Relaxed structures: Fm-3m NaH(100) on Pm-3m Ca3BiN(100)

4 cells of NaH(100) on 2 of Ca3BiN(100), with [001] along [001]; the film is strained by +2.5% and +2.5% in the plane and −0.7% along its normal. The learned potential PET-MAD placed the film on the substrate, for up to three pairs of terminations. DFT then relaxed up to 6 Å on each side of the interface, with the rest of the substrate held and the rest of the film rigid, and the same atoms of each slab alone.

The interface (10 Bi, 30 Ca, 32 H, 10 N and 32 Na atoms), relaxed in r2SCAN+rVV10:
114
Lattice="0 4.8769 0 -9.7538 0 0 0 0 57.6" pbc="T T F"
Ca -2.958 4.874 7.243
N -2.409 2.435 7.309
Ca -0.311 2.439 7.315
Bi -9.688 4.876 9.486
Ca -2.73 2.436 9.607
Ca -7.141 2.438 9.75
Bi -4.941 4.874 9.796
Ca -0.027 2.438 11.996
Ca -7.326 0.001 12.091
Ca -2.431 0 12.052
N -7.326 2.437 12.053
N -2.426 2.437 12.11
Ca -4.856 2.437 12.162
Bi -4.877 0 14.509
Bi 0 0 14.509
Ca -7.315 2.438 14.509
Ca -2.438 2.438 14.509
Ca -7.315 0 16.948
Ca -2.438 0 16.948
N -7.315 2.438 16.948
Ca -4.877 2.438 16.948
N -2.438 2.438 16.948
Ca 0 2.438 16.948
Bi -4.877 0 19.386
Bi 0 0 19.386
Ca -7.315 2.438 19.386
Ca -2.438 2.438 19.386
Ca -7.315 0 21.825
Ca -2.438 0 21.825
N -7.315 2.438 21.825
Ca -4.877 2.438 21.825
N -2.438 2.438 21.825
Ca 0 2.438 21.825
Bi -4.877 0 24.263
Bi 0 0 24.263
Ca -7.315 2.438 24.263
Ca -2.438 2.438 24.263
Ca -9.75 2.44 26.609
Ca -7.326 0.001 26.71
Ca -2.452 0.001 26.671
N -7.317 2.44 26.678
N -2.451 2.44 26.709
Ca -4.91 2.44 26.775
Bi -0.088 0.002 29.009
Ca -2.276 2.44 29.003
Ca -7.613 2.441 29.126
Bi -4.799 0.004 29.248
Ca -7.685 0.005 31.395
N -7.225 2.442 31.414
Ca -5.112 2.444 31.379
Na -7.891 2.448 33.661
H -7.812 0.009 33.795
Na -0.529 0.015 33.842
H -4.92 2.453 33.76
Na -5.16 0.013 33.995
H -2.834 0.017 33.996
Na -2.69 2.455 34.036
H -0.472 2.453 34.005
Na -7.747 0.015 36.196
H -7.67 2.453 36.208
H -5.293 0.015 36.25
Na -2.805 0.017 36.31
H -0.39 0.016 36.284
Na -5.276 2.454 36.253
H -2.85 2.455 36.332
Na -0.356 2.454 36.275
H -7.709 0.016 38.627
Na -5.27 0.016 38.627
H -2.832 0.016 38.627
Na -0.393 0.016 38.627
Na -7.709 2.454 38.627
H -5.27 2.454 38.627
Na -2.832 2.454 38.627
H -0.393 2.454 38.627
Na -7.709 0.016 40.99
H -5.27 0.016 40.99
Na -2.832 0.016 40.99
H -0.393 0.016 40.99
H -7.709 2.454 40.99
Na -5.27 2.454 40.99
H -2.832 2.454 40.99
Na -0.393 2.454 40.99
H -7.709 0.016 43.354
Na -5.27 0.016 43.354
H -2.832 0.016 43.354
Na -0.393 0.016 43.354
Na -7.709 2.454 43.354
H -5.27 2.454 43.354
Na -2.832 2.454 43.354
H -0.393 2.454 43.354
Na -7.709 0.016 45.717
H -5.27 0.016 45.717
Na -2.832 0.016 45.717
H -0.393 0.016 45.717
H -7.709 2.454 45.717
Na -5.27 2.454 45.717
H -2.832 2.454 45.717
Na -0.393 2.454 45.717
H -7.71 0.019 48.071
Na -5.26 0.023 48.074
H -2.833 0.019 48.071
Na -0.384 0.023 48.074
Na -7.699 2.461 48.074
H -5.272 2.458 48.071
Na -2.822 2.461 48.074
H -0.395 2.458 48.071
Na -7.708 0.016 50.424
H -5.275 0.015 50.448
Na -2.831 0.016 50.424
H -0.398 0.015 50.448
H -7.713 2.454 50.448
Na -5.27 2.454 50.424
H -2.836 2.454 50.448
Na -0.393 2.454 50.424

The strained slab of Fm-3m NaH(100) alone (32 H and 32 Na atoms), relaxed in r2SCAN+rVV10:
64
Lattice="0 4.8769 0 -9.7538 0 0 0 0 30.24" pbc="T T F"
H -7.754 0.024 6.854
Na -5.306 0.023 6.864
H -2.872 0.023 6.854
Na -0.424 0.025 6.875
Na -7.749 2.46 6.871
H -5.309 2.462 6.851
Na -2.859 2.461 6.866
H -0.433 2.462 6.855
Na -7.749 0.02 9.226
H -5.311 0.021 9.222
Na -2.875 0.018 9.222
H -0.431 0.021 9.227
H -7.751 2.457 9.224
Na -5.311 2.453 9.22
H -2.872 2.462 9.225
Na -0.436 2.461 9.227
H -7.748 0.022 11.569
Na -5.31 0.022 11.569
H -2.872 0.022 11.569
Na -0.433 0.022 11.569
Na -7.748 2.461 11.569
H -5.31 2.461 11.569
Na -2.872 2.461 11.569
H -0.433 2.461 11.569
Na -7.748 0.022 13.932
H -5.31 0.022 13.932
Na -2.872 0.022 13.932
H -0.433 0.022 13.932
H -7.748 2.461 13.932
Na -5.31 2.461 13.932
H -2.872 2.461 13.932
Na -0.433 2.461 13.932
H -7.748 0.022 16.295
Na -5.31 0.022 16.295
H -2.872 0.022 16.295
Na -0.433 0.022 16.295
Na -7.748 2.461 16.295
H -5.31 2.461 16.295
Na -2.872 2.461 16.295
H -0.433 2.461 16.295
Na -7.748 0.022 18.658
H -5.31 0.022 18.658
Na -2.872 0.022 18.658
H -0.433 0.022 18.658
H -7.748 2.461 18.658
Na -5.31 2.461 18.658
H -2.872 2.461 18.658
Na -0.433 2.461 18.658
H -7.75 0.026 21.012
Na -5.3 0.029 21.016
H -2.873 0.026 21.012
Na -0.423 0.029 21.016
Na -7.739 2.468 21.016
H -5.311 2.464 21.012
Na -2.862 2.468 21.016
H -0.435 2.464 21.012
Na -7.748 0.022 23.366
H -5.315 0.021 23.389
Na -2.871 0.022 23.366
H -0.438 0.021 23.389
H -7.753 2.46 23.389
Na -5.309 2.461 23.366
H -2.876 2.46 23.389
Na -0.433 2.461 23.366

The interface (10 Bi, 30 Ca, 32 H, 10 N and 32 Na atoms), relaxed in r2SCAN+rVV10:
114
Lattice="0 4.8769 0 -9.7538 0 0 0 0 57.6" pbc="T T F"
Ca -2.229 2.439 7.047
Bi -0.25 4.872 7.015
Ca -7.418 0 9.146
Ca -9.584 2.435 9.186
N -2.609 2.434 9.32
N -7.249 2.434 9.519
Ca -2.311 4.875 9.48
Ca -4.941 2.437 9.664
Ca -7.392 2.436 11.841
Ca -2.379 2.436 11.847
Bi -4.867 4.875 11.854
Bi -0.002 4.875 11.887
Ca -7.315 0 14.283
Ca -2.438 0 14.283
N -7.315 2.438 14.283
Ca -4.877 2.438 14.283
N -2.438 2.438 14.283
Ca 0 2.438 14.283
Bi -4.877 0 16.722
Bi 0 0 16.722
Ca -7.315 2.438 16.722
Ca -2.438 2.438 16.722
Ca -7.315 0 19.16
Ca -2.438 0 19.16
N -7.315 2.438 19.16
Ca -4.877 2.438 19.16
N -2.438 2.438 19.16
Ca 0 2.438 19.16
Bi -4.877 0 21.599
Bi 0 0 21.599
Ca -7.315 2.438 21.599
Ca -2.438 2.438 21.599
Ca -7.315 0 24.037
Ca -2.438 0 24.037
N -7.315 2.438 24.037
Ca -4.877 2.438 24.037
N -2.438 2.438 24.037
Ca 0 2.438 24.037
Bi -4.881 0 26.446
Bi -9.735 0.001 26.49
Ca -7.258 2.439 26.463
Ca -2.504 2.439 26.457
Ca -0.051 2.439 28.694
Ca -7.175 0.001 28.841
N -2.361 2.439 28.76
N -7.466 2.439 29.032
Ca -2.535 0.001 29.063
Ca -4.692 2.439 29.11
Bi -5.007 0.002 31.233
Ca -7.053 2.441 31.354
H -7.156 2.448 33.725
H -9.414 0.014 33.834
Na -4.45 2.451 33.914
Na -2.286 0.014 33.961
Na -6.853 0.011 34.084
Na -9.582 2.453 34.124
H -2.12 2.453 34.097
H -4.544 0.017 34.438
Na -9.463 0.014 36.425
H -7.076 0.013 36.423
H -9.41 2.453 36.414
Na -2.183 2.452 36.432
Na -4.544 0.013 36.536
H -2.066 0.014 36.464
Na -6.987 2.451 36.453
H -4.616 2.453 36.498
H -9.449 0.014 38.824
Na -7.011 0.014 38.824
H -4.572 0.014 38.824
Na -2.134 0.014 38.824
Na -9.449 2.453 38.824
H -7.011 2.453 38.824
Na -4.572 2.453 38.824
H -2.134 2.453 38.824
Na -9.449 0.014 41.187
H -7.011 0.014 41.187
Na -4.572 0.014 41.187
H -2.134 0.014 41.187
H -9.449 2.453 41.187
Na -7.011 2.453 41.187
H -4.572 2.453 41.187
Na -2.134 2.453 41.187
H -9.449 0.014 43.55
Na -7.011 0.014 43.55
H -4.572 0.014 43.55
Na -2.134 0.014 43.55
Na -9.449 2.453 43.55
H -7.011 2.453 43.55
Na -4.572 2.453 43.55
H -2.134 2.453 43.55
Na -9.449 0.014 45.914
H -7.011 0.014 45.914
Na -4.572 0.014 45.914
H -2.134 0.014 45.914
H -9.449 2.453 45.914
Na -7.011 2.453 45.914
H -4.572 2.453 45.914
Na -2.134 2.453 45.914
H -9.451 0.018 48.267
Na -7.001 0.021 48.271
H -4.574 0.018 48.267
Na -2.124 0.021 48.271
Na -9.439 2.46 48.271
H -7.012 2.456 48.267
Na -4.562 2.46 48.271
H -2.135 2.456 48.267
Na -9.449 0.014 50.621
H -7.015 0.013 50.645
Na -4.572 0.014 50.621
H -2.139 0.013 50.645
H -9.454 2.452 50.645
Na -7.01 2.452 50.621
H -4.577 2.452 50.645
Na -2.133 2.452 50.621
